Relaxed crystal structures

Ti2Ge (I4/mcm), relaxed in r2SCAN:
{"group": "I4/mcm", "cell": {"a": 6.184, "c": 5.064}, "sites": [["Ti", "8h", 0.1517, 0.6517, 0], ["Ge", "4a", 0, 0, 0.25]]}
